Relaxed structures: Fm-3m BaSe(100) on P-421m BaSe3(001)

5 cells of BaSe(100) on 2 of BaSe3(001), with [031] along [110]; the film is strained by −1.1% and −1.1% in the plane and +0.6% along its normal. The learned potential PET-MAD placed the film on the substrate, for up to three pairs of terminations. DFT then relaxed up to 6 Å on each side of the interface, with the rest of the substrate held and the rest of the film rigid, and the same atoms of each slab alone.

The interface (54 Ba and 102 Se atoms), relaxed in r2SCAN+rVV10:
156
Lattice="7.3075 7.3075 0 -7.3075 7.3075 0 0 0 57.6" pbc="T T F"
Se -1.373 2.296 6.537
Se 1.35 5.029 6.547
Se -1.373 9.604 6.537
Se 1.35 12.337 6.547
Se -0.012 3.659 7.927
Se -0.012 10.967 7.927
Ba -0.002 0.019 8.461
Ba -3.657 3.667 8.458
Ba 3.65 3.667 8.458
Ba -0.002 7.326 8.461
Se -3.648 7.317 9.311
Se 3.659 7.317 9.311
Se -2.219 5.875 10.54
Se 5.088 5.875 10.54
Se -5.087 8.744 10.548
Se 2.22 8.744 10.548
Se -1.421 2.237 10.713
Se 1.414 5.074 10.711
Se -1.421 9.545 10.713
Se 1.414 12.381 10.711
Se 0 3.654 12.015
Se 0 10.961 12.015
Ba 0 0 12.739
Ba -3.654 3.654 12.739
Ba 3.654 3.654 12.739
Ba 0 7.308 12.739
Se -3.654 7.308 13.464
Se 3.654 7.308 13.464
Se -2.256 5.91 14.796
Se 5.051 5.91 14.796
Se -5.051 8.705 14.796
Se 2.256 8.705 14.796
Se -1.397 2.256 14.912
Se 1.397 5.051 14.912
Se -1.397 9.564 14.912
Se 1.397 12.359 14.912
Se 0 3.654 16.244
Se 0 10.961 16.244
Ba 0 0 16.968
Ba -3.654 3.654 16.968
Ba 3.654 3.654 16.968
Ba 0 7.308 16.968
Se -3.654 7.308 17.692
Se 3.654 7.308 17.692
Se -2.256 5.91 19.024
Se 5.051 5.91 19.024
Se -5.051 8.705 19.024
Se 2.256 8.705 19.024
Se -1.397 2.256 19.14
Se 1.397 5.051 19.14
Se -1.397 9.564 19.14
Se 1.397 12.359 19.14
Se 0 3.654 20.472
Se 0 10.961 20.472
Ba 0 0 21.197
Ba -3.654 3.654 21.197
Ba 3.654 3.654 21.197
Ba 0 7.308 21.197
Se -3.654 7.308 21.921
Se 3.654 7.308 21.921
Se -2.256 5.91 23.253
Se 5.051 5.91 23.253
Se -5.051 8.705 23.253
Se 2.256 8.705 23.253
Se -1.397 2.256 23.369
Se 1.397 5.051 23.369
Se -1.397 9.564 23.369
Se 1.397 12.359 23.369
Se 0 3.654 24.701
Se 0 10.961 24.701
Ba 0 0 25.425
Ba -3.654 3.654 25.425
Ba 3.654 3.654 25.425
Ba 0 7.308 25.425
Se -3.637 7.302 26.093
Se 3.669 7.287 26.127
Se -2.26 5.823 27.351
Se -5.018 8.75 27.421
Se 2.22 8.661 27.429
Se 5.095 5.923 27.481
Se -1.417 9.548 27.626
Se -1.386 2.194 27.748
Se 1.422 5.071 27.747
Se 1.432 12.398 27.711
Se -0.012 10.953 28.919
Se 0.023 3.63 29.005
Ba -0.393 7.166 29.724
Ba 3.559 10.756 29.723
Ba -3.557 11.044 29.75
Ba -6.956 7.433 29.853
Se -3.617 7.503 30.138
Se 3.678 7.227 30.248
Se 2.018 8.473 31.439
Se -2.752 5.823 31.661
Se 5.259 6.086 31.73
Se -5.005 9.044 32.147
Se 1.261 2.437 34.409
Se -2.949 3.763 34.446
Ba -0.163 5.419 34.44
Ba -4.395 6.734 34.389
Ba 5.645 8.099 34.43
Ba -3.004 11.146 34.391
Se -0.027 12.571 34.366
Ba 1.429 9.621 34.507
Se -1.501 8.315 34.555
Se 2.774 6.653 34.682
Ba -3 3.805 37.737
Se -0.095 5.248 37.736
Se -4.471 6.736 37.729
Se 5.786 8.187 37.726
Se -3.008 11.106 37.734
Ba -0.08 12.571 37.708
Ba 1.391 2.342 37.757
Ba 2.836 6.718 37.81
Ba -1.54 8.202 37.764
Se 1.392 9.666 37.785
Se 1.384 2.342 41.068
Se -3.001 3.803 41.068
Ba -0.078 5.265 41.068
Ba -4.462 6.726 41.068
Se 2.845 6.726 41.068
Se -1.539 8.188 41.068
Ba 5.768 8.188 41.068
Ba 1.384 9.649 41.068
Ba -3.001 11.111 41.068
Se -0.078 12.572 41.068
Ba 1.384 2.342 44.393
Ba -3.001 3.803 44.393
Se -0.078 5.265 44.393
Se -4.462 6.726 44.393
Ba 2.845 6.726 44.393
Ba -1.539 8.188 44.393
Se 5.768 8.188 44.393
Se 1.384 9.649 44.393
Se -3.001 11.111 44.393
Ba -0.078 12.572 44.393
Se 1.388 2.347 47.718
Se -2.996 3.809 47.718
Ba -0.073 5.269 47.722
Ba -4.458 6.73 47.722
Se 2.85 6.732 47.718
Se -1.535 8.193 47.718
Ba 5.773 8.192 47.722
Ba 1.388 9.653 47.722
Ba -2.996 11.115 47.722
Se -0.073 12.578 47.718
Ba 1.389 2.344 50.966
Ba -2.995 3.805 50.966
Se -0.071 5.268 50.987
Se -4.456 6.73 50.987
Ba 2.851 6.728 50.966
Ba -1.534 8.19 50.966
Se 5.775 8.191 50.987
Se 1.39 9.653 50.987
Se -2.994 11.114 50.987
Ba -0.072 12.575 50.966

The strained slab of Fm-3m BaSe(100) alone (30 Ba and 30 Se atoms), relaxed in r2SCAN+rVV10:
60
Lattice="7.3075 7.3075 0 -7.3075 7.3075 0 0 0 30.24" pbc="T T F"
Se 1.379 2.338 6.862
Se -3.006 3.8 6.861
Ba -0.083 5.262 6.882
Ba -4.468 6.722 6.883
Se 2.842 6.722 6.864
Se -1.543 8.184 6.863
Ba 5.763 8.184 6.881
Ba 1.378 9.645 6.885
Ba -3.006 11.106 6.885
Se -0.082 12.568 6.864
Ba 1.374 2.338 10.129
Ba -3.01 3.798 10.126
Se -0.086 5.262 10.134
Se -4.471 6.724 10.136
Ba 2.837 6.721 10.13
Ba -1.547 8.182 10.131
Se 5.759 8.185 10.134
Se 1.375 9.646 10.135
Se -3.009 11.107 10.135
Ba -0.087 12.568 10.13
Se 1.373 2.334 13.459
Se -3.012 3.795 13.459
Ba -0.089 5.257 13.459
Ba -4.473 6.718 13.459
Se 2.834 6.718 13.459
Se -1.55 8.18 13.459
Ba 5.757 8.18 13.459
Ba 1.373 9.641 13.459
Ba -3.012 11.103 13.459
Se -0.089 12.564 13.459
Ba 1.373 2.334 16.784
Ba -3.012 3.795 16.784
Se -0.089 5.257 16.784
Se -4.473 6.718 16.784
Ba 2.834 6.718 16.784
Ba -1.55 8.18 16.784
Se 5.757 8.18 16.784
Se 1.373 9.641 16.784
Se -3.012 11.103 16.784
Ba -0.089 12.564 16.784
Se 1.377 2.339 20.109
Se -3.008 3.801 20.109
Ba -0.085 5.261 20.113
Ba -4.469 6.722 20.113
Se 2.838 6.724 20.109
Se -1.546 8.185 20.109
Ba 5.761 8.184 20.113
Ba 1.377 9.645 20.113
Ba -3.008 11.107 20.113
Se -0.085 12.57 20.109
Ba 1.378 2.336 23.358
Ba -3.006 3.797 23.358
Se -0.083 5.26 23.379
Se -4.467 6.722 23.379
Ba 2.84 6.72 23.358
Ba -1.545 8.182 23.358
Se 5.763 8.183 23.379
Se 1.379 9.645 23.379
Se -3.006 11.106 23.379
Ba -0.083 12.566 23.358
